Relaxed structures from a DFT study of Ga on Si's site next to S on O's site in SiO2 (P3221)

They can include metastable forms, forms that only their symmetry keeps from distorting, and reference structures, such as a clean host or a free molecule. Many lattices were held, and may come from another functional. Learned potentials proposed many of the starting structures, and made any amorphous part.

A supercell with the defect (1 Ga, 95 O, 1 S and 47 Si atoms, charge -1), relaxed in r2SCAN:
144
Lattice="-12.2981 4.2602 0 -2.4596 -12.7805 0 7.3788 4.2602 10.8321" pbc="T T T"
Si -8.481 -6.271 0.029
Si -1.184 -1.996 0.065
O -11.627 -5.891 0.546
O -4.641 -10.171 0.618
O -6.976 -6.05 0.578
O -2.171 -5.994 0.599
O -9.572 -1.777 0.646
O -7.108 2.552 0.597
O -4.658 -1.753 0.663
O -12.019 2.407 0.711
O -7.105 -2.514 1.141
O -9.526 1.741 1.116
O -4.655 1.828 1.099
O -4.568 -6.761 1.204
O -12.023 -2.544 1.162
O -2.205 -2.452 1.235
O -9.339 -6.786 1.299
S -2.024 -11.644 1.398
Si -6.05 -6.556 1.804
Si -10.871 -6.511 1.796
Si -1.196 -6.545 1.769
Si -8.557 -2.269 1.801
Si -3.688 -2.292 1.843
Si -10.955 1.942 1.829
Si -6.11 2.032 1.755
Si -3.806 -10.778 1.869
O -11.465 -7.9 2.403
O -6.587 -7.941 2.435
O -1.738 -7.909 2.43
O -4.19 -3.712 2.424
O -6.613 0.632 2.385
O -9.058 -3.651 2.455
O -11.431 0.531 2.454
O -2.215 0.777 2.469
O -1.097 -5.416 2.935
O -6.038 3.118 2.95
O -3.688 -9.619 2.998
O -6.049 -5.452 2.99
O 1.479 -1.236 3.021
O -8.458 -1.144 2.959
O -10.855 -5.474 3.057
O -3.706 -1.252 3.085
Si -7.533 -8.546 3.601
Si -2.658 -8.538 3.597
Si -9.955 -4.283 3.643
Si -5.11 -4.301 3.621
Si -0.135 -4.299 3.587
Si -7.504 0 3.581
Si -9.925 4.258 3.577
Si -2.835 -0.036 3.695
O -1.033 -3.099 4.183
O -8.442 -7.395 4.267
O -3.553 -7.377 4.263
O -10.891 -3.138 4.286
O -6.029 -3.141 4.255
O -8.431 1.131 4.256
O 1.439 1.074 4.33
O -3.781 0.96 4.532
O -1.698 -9.19 4.726
O -6.534 -0.62 4.715
O -1.666 -0.603 4.662
O -4.142 3.57 4.747
O -8.942 3.67 4.724
O -8.977 -4.859 4.796
O -4.175 -4.902 4.796
O 0.748 -4.914 4.792
Si -1.112 -1.964 5.332
Si -8.503 -6.267 5.422
Si -3.627 -6.278 5.436
Si 1.309 -6.277 5.444
Si -6.062 -2.001 5.407
Si 1.317 2.246 5.422
Si -8.488 2.284 5.39
Si -3.669 2.234 5.517
O 0.336 -1.688 5.988
O -2.16 2.445 6.049
O -7.027 2.531 6.026
O -7.039 -6.061 6.055
O -2.16 -6.027 6.053
O -4.604 -1.811 6.068
O -9.556 -1.732 6.115
O 2.757 2.547 6.09
O -2.101 -2.475 6.496
O -7.101 -2.446 6.55
O 2.779 -2.442 6.549
O -4.607 -6.839 6.595
O 0.298 -6.795 6.593
O 0.308 1.77 6.596
O -7.069 6.037 6.578
O -4.602 1.906 6.788
Si -6.062 -6.558 7.242
Si -1.16 -6.525 7.22
Si -3.551 -2.326 7.189
Si 1.311 -2.201 7.175
Si -1.157 1.984 7.234
Si 3.776 2.025 7.231
Si -8.522 -2.223 7.266
Si -6.128 2.053 7.279
O -3.95 -3.786 7.755
O 0.738 -3.576 7.799
O -6.694 0.658 7.828
O -1.681 -7.908 7.864
O -9.016 -3.63 7.89
O -1.655 0.602 7.896
O 3.259 0.64 7.878
O -4.194 4.872 7.901
O -5.959 -5.414 8.361
O -1.087 -5.387 8.362
O 3.816 -5.374 8.437
O -3.465 -1.221 8.369
O 1.366 -1.093 8.353
O -1.113 3.129 8.38
O 3.86 3.137 8.4
O -6.155 3.173 8.445
Si -5.031 -4.201 8.913
Si 2.339 -8.502 9.048
Si -0.166 -4.216 8.978
Si 2.288 0.046 9.027
Si -0.187 4.286 9.019
Si -2.589 -0.054 9.052
Si -7.6 0.097 9.062
Si -5.138 4.261 9.067
O -5.897 -2.921 9.246
O 3.697 -2.978 9.566
O 1.345 1.218 9.618
O -1.11 5.47 9.606
O 1.391 -7.351 9.661
O -1.11 -3.105 9.664
O -3.547 1.088 9.669
O -6.053 5.406 9.734
O 0.798 -4.826 10.117
O -4.202 -4.81 10.184
O -1.633 -0.623 10.228
O -4.185 3.589 10.184
O 5.698 3.644 10.23
O 0.725 3.686 10.217
O 3.165 -0.54 10.255
O -6.69 -0.294 10.301
Ga -5.93 -1.868 10.736
Si 1.299 -6.199 10.791
Si 3.728 -1.952 10.817
Si -3.646 2.209 10.827
Si 1.268 2.291 10.824
Si -1.191 6.583 10.783
